Relaxed point defects in AgAlO2 (Pna21)

Each is one defect in a periodic cell, named by the atoms that it adds and removes. Nearby atoms may have rearranged, and its site needn't be the most stable one. Unless it was free, the lattice is the bulk crystal's, which may come from another functional.

Al in place of one Ag atom (Ag15Al17O32, charge +2), loosely relaxed in r2SCAN:
64
Lattice="-5.3963 -6.9701 5.4162 5.3963 -6.9701 5.4162 -5.3963 6.9701 5.4162" pbc="T T T"
O -2.064 -1.208 2.348
O 0.648 -2.207 2.473
Al -0.39 -0.806 2.76
O -2.956 -3.042 4.326
O -0.347 -0.214 4.415
O -0.749 -4.929 4.9
O 1.994 -5.789 5.024
O -3.426 -5.748 5.044
O -3.226 1.295 5.174
Ag -5.232 -2.571 5.284
Al 0.335 -6.236 5.377
Al -5.096 -6.094 5.419
Al -2.373 -4.377 5.353
Ag 0.246 -2.559 5.413
Al -4.936 0.834 5.411
Al 2.945 -4.364 5.47
Ag -2.332 -1.044 5.471
Al -2.296 2.763 5.508
Ag -5.132 4.385 5.488
O -5.242 -6.496 7.116
O 0.166 -6.463 7.092
O -2.479 -3.967 7.089
O -5.188 0.368 7.123
O 0.733 -9.196 7.187
O 2.793 -3.968 7.178
O -2.494 3.084 7.212
O -4.775 -2.405 7.75
O 0.659 -2.205 7.739
O -1.975 -8.19 7.847
O -2.083 -1.268 7.891
O -7.41 -1.2 7.864
Al 2.358 -9.61 8.028
Al -0.269 -7.849 8.037
Ag -5.727 -4.478 7.998
Ag -0.217 -4.383 8.03
Ag -2.956 -6.054 8.069
Al -3.087 -2.685 8.125
Al -5.699 -0.975 8.15
Al -0.384 -0.832 8.111
Ag -3.006 0.96 8.104
Ag -5.626 2.555 8.054
Al -3.052 -9.536 8.221
Ag 2.401 -6.008 8.231
O 0.14 -7.506 9.722
O -0.171 -0.477 9.823
O -2.939 -9.942 9.93
O -8.264 -2.924 9.888
O -3.242 -3.051 9.961
O -5.336 -0.972 10.014
O -0.65 -4.77 10.433
O -0.74 -11.664 10.55
O -3.36 -5.802 10.46
O -5.818 -4.191 10.683
Al -2.333 -4.432 10.818
Al -4.827 -2.601 10.792
Ag -2.373 -7.882 10.891
Al -5.065 -5.94 10.859
Ag -7.995 -0.865 10.903
Ag -2.216 -0.827 10.896
O -5.359 -6.405 12.525
O -2.51 -4.005 12.499
Ag -3 -6.059 13.522
Al -3.066 -9.556 13.581
Ag -5.774 -4.429 13.705

One Ag vacancy (Ag39Al40O80, charge -1), relaxed in r2SCAN:
159
Lattice="0 -13.9401 0 10.7926 -6.9701 5.4162 -5.3963 -6.9701 10.8325" pbc="T T T"
O 0.174 -13.465 1.715
O 2.863 -10.914 1.711
O 0.161 -6.501 1.705
O 2.875 -3.959 1.699
O 3.356 -8.165 2.344
O 3.352 -15.147 2.362
O 0.664 -9.231 2.354
O 0.662 -2.288 2.351
Al 2.355 -16.56 2.705
Al -0.333 -14.815 2.71
Al 5.045 -14.805 2.71
Ag 2.407 -12.98 2.725
Ag 5.084 -11.387 2.735
Al 2.348 -9.571 2.733
Al -0.347 -7.841 2.742
Al 5.045 -7.83 2.706
Ag 2.393 -6.03 2.722
Ag -0.282 -4.446 2.735
Ag 5.105 -4.426 2.706
Ag -0.272 -11.362 2.79
O 2.542 -16.951 4.409
O 7.922 -16.952 4.415
O -0.131 -14.451 4.416
O 5.227 -14.414 4.414
O 2.607 -9.952 4.409
O 7.924 -9.979 4.419
O -0.224 -7.394 4.411
O 5.237 -7.439 4.406
O -0.691 -11.731 5.033
O 7.438 -19.699 5.073
O 4.739 -18.637 5.074
O 2.042 -12.718 5.078
O 7.432 -12.725 5.073
O 4.735 -11.671 5.089
O 2.038 -5.758 5.079
O -0.649 -4.672 5.106
Al 3.043 -18.296 5.419
Al 8.441 -18.292 5.424
Ag 0.291 -16.491 5.426
Ag 5.679 -16.482 5.422
Ag -2.402 -14.852 5.412
Ag 2.973 -14.869 5.418
Ag 8.383 -14.88 5.431
Al 0.343 -13.073 5.409
Al 5.739 -13.072 5.424
Al -2.335 -11.32 5.407
Al 3.032 -11.295 5.424
Al 8.439 -11.322 5.425
Ag 5.66 -9.513 5.42
Ag -2.338 -7.909 5.393
Ag 2.946 -7.931 5.416
Ag 8.381 -7.908 5.428
Al 0.34 -6.112 5.423
Al 5.744 -6.104 5.418
Al -2.347 -4.343 5.428
O 5.567 -20.437 7.122
O -2.54 -17.896 7.131
O 2.87 -17.895 7.123
O 8.254 -17.906 7.123
O 0.172 -13.475 7.118
O 5.572 -13.471 7.127
O -2.543 -10.935 7.115
O 2.89 -10.927 7.14
O 8.263 -10.931 7.129
O 0.177 -6.495 7.135
O 8.763 -22.123 7.781
O 0.654 -16.219 7.793
O 6.047 -16.215 7.777
O 3.353 -15.15 7.785
O 8.753 -15.166 7.766
O -2.044 -15.147 7.783
O 6.061 -9.237 7.783
O -2.043 -8.182 7.775
O 3.354 -8.177 7.787
O 0.657 -9.26 7.868
Ag -0.237 -11.357 8.028
Ag 2.405 -19.978 8.12
Ag 7.823 -19.967 8.144
Ag -0.288 -18.378 8.131
Ag 5.109 -18.368 8.132
Al -3.05 -16.551 8.131
Al 2.349 -16.557 8.129
Al 7.743 -16.563 8.13
Al -0.348 -14.807 8.126
Al 5.047 -14.808 8.131
Ag -2.973 -12.987 8.118
Ag 2.409 -12.99 8.118
Ag 7.822 -13.014 8.139
Ag 5.109 -11.393 8.13
Al -3.041 -9.588 8.117
Al 2.345 -9.585 8.135
Al 7.752 -9.584 8.131
Al -0.341 -7.857 8.12
Al 5.045 -7.837 8.129
Ag -2.967 -6.041 8.128
O -0.202 -21.36 9.832
O 5.222 -21.383 9.833
O 7.897 -16.954 9.831
O -2.872 -16.944 9.832
O 2.529 -16.948 9.833
O -0.163 -14.409 9.827
O 5.228 -14.41 9.833
O -2.872 -9.982 9.824
O 2.569 -9.976 9.844
O 7.932 -9.969 9.837
O -3.357 -19.688 10.496
O 2.03 -19.694 10.493
O 7.422 -19.694 10.489
O -0.66 -18.617 10.501
O 4.727 -18.637 10.49
O -3.36 -12.726 10.485
O 2.047 -12.726 10.491
O 7.441 -12.714 10.488
O -0.656 -11.661 10.472
O 4.751 -11.668 10.5
Ag 5.687 -23.451 10.836
Ag 2.972 -21.845 10.832
Al -5.048 -20.036 10.848
Al 0.335 -20.034 10.837
Al 5.737 -20.038 10.837
Al -2.355 -18.28 10.845
Al 3.038 -18.291 10.839
Ag 0.282 -16.474 10.838
Ag 5.7 -16.484 10.839
Ag -2.413 -14.875 10.838
Ag 2.987 -14.878 10.839
Al -5.051 -13.073 10.841
Al 0.348 -13.06 10.826
Al 5.757 -13.073 10.839
Al -2.345 -11.323 10.825
Al 3.058 -11.324 10.842
Ag -5.106 -9.516 10.832
Ag 0.297 -9.507 10.808
Ag -2.412 -7.911 10.829
Ag -5.11 -16.478 10.865
O 0.164 -20.428 12.543
O 5.553 -20.434 12.54
O 2.862 -17.895 12.542
O 0.171 -13.46 12.531
O 5.569 -13.468 12.542
O 2.869 -10.931 12.546
O 0.655 -23.181 13.192
O 6.049 -23.179 13.199
O 3.349 -22.12 13.2
O 0.657 -16.208 13.195
O 6.051 -16.213 13.202
O 3.357 -15.151 13.203
Al 2.346 -23.527 13.546
Al 5.042 -21.775 13.546
Ag 2.404 -19.966 13.547
Ag 5.113 -18.363 13.546
Al 2.346 -16.553 13.549
Al 5.051 -14.806 13.55
Ag 2.407 -13.001 13.547
Ag 5.116 -25.339 13.55
O 5.224 -21.381 15.246
O 5.228 -14.406 15.252
O 4.737 -25.604 15.907
O 4.734 -18.638 15.906
